Relaxed structures: Pm-3n Mo3Si(100) on Fm-3m TiN(100)

2 cells of Mo3Si(100) on 5 of TiN(100), with [01-1] along [01-3]; the film is strained by −3.1% and −3.1% in the plane and +1.5% along its normal. The learned potential PET-MAD placed the film on the substrate, for up to three pairs of terminations. DFT then relaxed up to 6 Å on each side of the interface, with the rest of the substrate held and the rest of the film rigid, and the same atoms of each slab alone.

The interface (30 Mo, 30 N, 10 Si and 30 Ti atoms), relaxed in r2SCAN+rVV10:
100
Lattice="2.9929 5.9858 0 -5.9858 2.9929 0 0 0 38.4" pbc="T T F"
N -5.984 2.993 7.437
N -2.991 2.993 7.437
N 0.001 2.993 7.437
N -2.991 5.985 7.437
N 0.001 5.985 7.437
Ti -1.496 1.494 7.62
Ti -4.489 4.487 7.62
Ti -1.496 4.487 7.62
Ti 1.497 4.487 7.62
Ti -1.496 7.48 7.62
N -1.497 1.495 9.601
Ti -2.995 2.991 9.621
Ti -0.002 2.991 9.621
N -4.49 4.488 9.601
N -1.497 4.488 9.601
N 1.496 4.488 9.601
Ti -2.995 5.984 9.621
Ti -0.002 5.984 9.621
Ti 2.991 5.984 9.621
N -1.497 7.481 9.601
Ti -1.499 1.496 11.701
N -2.993 2.992 11.73
N 0 2.992 11.73
Ti -4.492 4.489 11.701
Ti -1.499 4.489 11.701
Ti 1.494 4.489 11.701
N -2.993 5.984 11.73
N 0 5.985 11.73
N 2.992 5.984 11.73
Ti -1.499 7.482 11.701
N -1.5 1.497 13.826
N -4.491 4.489 13.796
N -1.497 4.487 13.826
N 1.496 4.491 13.823
Ti -0.002 5.985 13.816
N -1.499 7.48 13.824
Ti -2.991 2.977 13.851
Ti -0.005 3.008 13.851
Ti -2.983 5.986 13.852
Ti 2.979 5.985 13.852
N -0.004 0.016 15.946
Ti -1.551 1.513 15.95
Ti -4.491 4.489 15.881
Ti -1.447 4.472 15.949
N -2.993 5.969 15.946
N -3.013 2.99 15.952
N 0.017 2.994 15.951
Ti 1.499 4.548 15.953
N -0.002 5.985 15.968
Ti -1.502 7.423 15.954
Ti -0.069 0.178 17.983
Ti -3.189 2.903 18.017
Ti 0.194 3.083 18.014
N -4.491 4.489 17.982
Ti -2.928 5.807 17.983
N -1.543 1.562 18.112
N -1.453 4.423 18.112
N 1.578 4.549 18.097
N -1.581 7.421 18.096
Ti -0.004 5.985 18.542
Mo -1.494 2.993 19.952
Mo -2.987 7.482 19.956
Si -0.739 0.737 21.124
Si -2.245 5.249 21.124
Mo 1.125 2.605 21.241
Mo -4.107 3.381 21.244
Mo 0.382 4.871 21.259
Mo -0.372 7.099 21.259
Mo -1.491 2.993 22.461
Mo -2.988 7.482 22.465
Mo 0.371 1.121 23.685
Si -3.738 2.25 23.682
Si 0.756 3.735 23.681
Mo -3.353 4.864 23.685
Mo -1.121 5.606 23.686
Mo 1.132 6.365 23.686
Mo -1.491 2.993 24.931
Mo -2.988 7.482 24.931
Si -0.743 0.747 26.167
Mo 1.128 2.618 26.167
Mo -4.11 3.368 26.167
Mo 0.379 4.865 26.167
Si -2.24 5.237 26.167
Mo -0.369 7.108 26.167
Mo -1.49 2.991 27.424
Mo -2.987 7.481 27.424
Mo 0.374 1.119 28.598
Si -3.736 2.244 28.597
Si 0.754 3.741 28.597
Mo -3.358 4.862 28.598
Mo -1.122 5.609 28.598
Mo 1.131 6.359 28.598
Mo -1.49 2.992 30.022
Mo -2.987 7.482 30.022
Mo 1.137 2.599 30.912
Mo -4.114 3.381 30.914
Mo 0.375 4.878 30.914
Mo -0.36 7.089 30.912
Si -0.743 0.747 31.031
Si -2.239 5.236 31.031

The strained slab of Pm-3n Mo3Si(100) alone (30 Mo and 10 Si atoms), relaxed in r2SCAN+rVV10:
40
Lattice="2.9929 5.9858 0 -5.9858 2.9929 0 0 0 24" pbc="T T F"
Mo -1.491 2.992 6.54
Mo -2.987 7.481 6.54
Si -0.744 0.748 7.507
Si -2.24 5.237 7.507
Mo 1.127 2.619 7.669
Mo -4.111 3.369 7.669
Mo 0.378 4.865 7.669
Mo -0.369 7.108 7.669
Mo -1.492 2.994 8.881
Mo -2.988 7.483 8.881
Mo 0.373 1.121 10.095
Si -3.737 2.245 10.107
Si 0.753 3.742 10.107
Mo -3.357 4.866 10.095
Mo -1.124 5.611 10.095
Mo 1.133 6.363 10.095
Mo -1.492 2.994 11.377
Mo -2.988 7.483 11.377
Si -0.744 0.748 12.589
Mo 1.127 2.619 12.589
Mo -4.111 3.369 12.589
Mo 0.378 4.866 12.589
Si -2.241 5.238 12.589
Mo -0.37 7.109 12.589
Mo -1.491 2.992 13.846
Mo -2.988 7.482 13.846
Mo 0.373 1.12 15.02
Si -3.737 2.246 15.019
Si 0.753 3.742 15.019
Mo -3.359 4.863 15.02
Mo -1.123 5.61 15.02
Mo 1.13 6.36 15.02
Mo -1.491 2.993 16.444
Mo -2.987 7.483 16.444
Mo 1.136 2.6 17.334
Mo -4.115 3.382 17.336
Mo 0.374 4.879 17.336
Mo -0.361 7.09 17.334
Si -0.743 0.748 17.453
Si -2.24 5.237 17.453

The interface (30 Mo, 30 N, 10 Si and 30 Ti atoms), relaxed in r2SCAN+rVV10:
100
Lattice="2.9929 5.9858 0 -5.9858 2.9929 0 0 0 38.4" pbc="T T F"
N -5.984 2.993 7.232
N -2.991 2.993 7.232
N 0.001 2.993 7.232
N -2.991 5.985 7.232
N 0.001 5.985 7.232
Ti -1.496 1.494 7.414
Ti -4.489 4.487 7.414
Ti -1.496 4.487 7.414
Ti 1.497 4.487 7.414
Ti -1.496 7.48 7.414
N -1.497 1.495 9.395
Ti -2.995 2.991 9.415
Ti -0.002 2.991 9.415
N -4.49 4.488 9.395
N -1.497 4.488 9.395
N 1.496 4.488 9.395
Ti -2.995 5.984 9.415
Ti -0.002 5.984 9.415
Ti 2.991 5.984 9.415
N -1.497 7.481 9.395
Ti -1.499 1.496 11.495
N -2.993 2.992 11.525
N 0 2.992 11.525
Ti -4.492 4.489 11.495
Ti -1.499 4.489 11.495
Ti 1.494 4.489 11.495
N -2.993 5.984 11.525
N 0 5.985 11.525
N 2.992 5.984 11.525
Ti -1.499 7.482 11.495
N -1.498 1.492 13.595
Ti -2.997 2.99 13.629
Ti 0.003 2.994 13.627
N -4.49 4.489 13.604
N -1.496 4.492 13.595
N 1.496 4.489 13.629
Ti -2.994 5.988 13.633
Ti 0 5.985 13.617
N -1.497 7.481 13.629
Ti -2.993 8.976 13.633
Ti -1.505 1.499 15.699
N -2.993 2.988 15.745
N 0.002 2.997 15.746
Ti -4.489 4.489 15.702
Ti -1.486 4.486 15.699
Ti 1.505 4.489 15.776
N -2.991 5.989 15.757
N 0.001 5.985 15.772
Ti -1.503 7.481 15.776
N -2.993 8.975 15.758
Ti -0.041 0.081 17.828
N -1.508 1.487 17.769
Ti -2.952 2.997 17.813
Ti -0.041 2.989 17.82
N -4.488 4.489 17.844
N -1.482 4.498 17.769
Ti -2.948 5.904 17.827
N 1.528 4.471 17.867
Ti 0.001 5.984 17.915
N -1.522 7.5 17.867
Mo 1.765 4.244 19.967
Mo -1.744 7.726 19.968
Si -4.476 4.488 20.06
Mo -2.578 2.611 20.523
Mo -0.387 3.373 20.53
Si 0.013 5.986 20.535
Mo -0.642 0.728 21.271
Mo -2.324 5.256 21.272
Si -2.979 7.482 22.586
Mo 1.159 2.617 22.729
Mo -4.124 3.369 22.728
Si -1.483 2.992 22.834
Mo 0.402 4.856 22.799
Mo -0.373 7.116 22.798
Mo -0.72 0.72 23.897
Mo -2.243 5.266 23.897
Mo -2.605 2.619 25.205
Mo -0.359 3.366 25.205
Mo 1.884 4.115 25.205
Si -4.474 4.49 25.205
Si 0.016 5.986 25.205
Mo -1.856 7.856 25.205
Mo -0.733 0.748 26.422
Mo -2.229 5.237 26.422
Mo 1.139 2.62 27.668
Si -1.479 2.994 27.668
Mo -4.099 3.367 27.669
Mo 0.39 4.864 27.669
Mo -0.358 7.109 27.668
Si -2.975 7.484 27.668
Mo -0.731 0.748 28.908
Mo -2.228 5.237 28.908
Mo -2.603 2.62 30.091
Mo -0.363 3.368 30.093
Mo 1.886 4.117 30.091
Mo -1.859 7.857 30.093
Si -4.475 4.492 30.252
Si 0.015 5.989 30.252
Mo -0.729 0.744 31.258
Mo -2.225 5.233 31.258

The strained slab of Pm-3n Mo3Si(100) alone (30 Mo and 10 Si atoms), relaxed in r2SCAN+rVV10:
40
Lattice="2.9929 5.9858 0 -5.9858 2.9929 0 0 0 24" pbc="T T F"
Si -4.446 4.486 6.47
Si 0.044 5.983 6.47
Mo -2.585 2.613 6.617
Mo -0.321 3.367 6.617
Mo 1.904 4.109 6.617
Mo -1.817 7.857 6.616
Mo -0.705 0.745 7.476
Mo -2.201 5.235 7.476
Mo 1.168 2.61 8.95
Si -1.453 2.99 8.952
Mo -4.074 3.371 8.95
Mo 0.415 4.867 8.95
Mo -0.328 7.099 8.95
Si -2.949 7.48 8.952
Mo -0.705 0.745 10.105
Mo -2.201 5.235 10.105
Mo -2.576 2.616 11.408
Mo -0.331 3.364 11.409
Mo 1.913 4.112 11.408
Si -4.445 4.487 11.409
Si 0.044 5.984 11.409
Mo -1.827 7.853 11.409
Mo -0.704 0.745 12.625
Mo -2.2 5.235 12.625
Mo 1.167 2.617 13.871
Si -1.45 2.992 13.871
Mo -4.071 3.365 13.873
Mo 0.419 4.861 13.873
Mo -0.329 7.106 13.871
Si -2.947 7.481 13.871
Mo -0.703 0.745 15.112
Mo -2.199 5.234 15.112
Mo -2.574 2.618 16.295
Mo -0.334 3.365 16.296
Mo 1.915 4.114 16.295
Mo -1.831 7.854 16.296
Si -4.446 4.49 16.455
Si 0.043 5.986 16.455
Mo -0.7 0.741 17.461
Mo -2.197 5.23 17.461
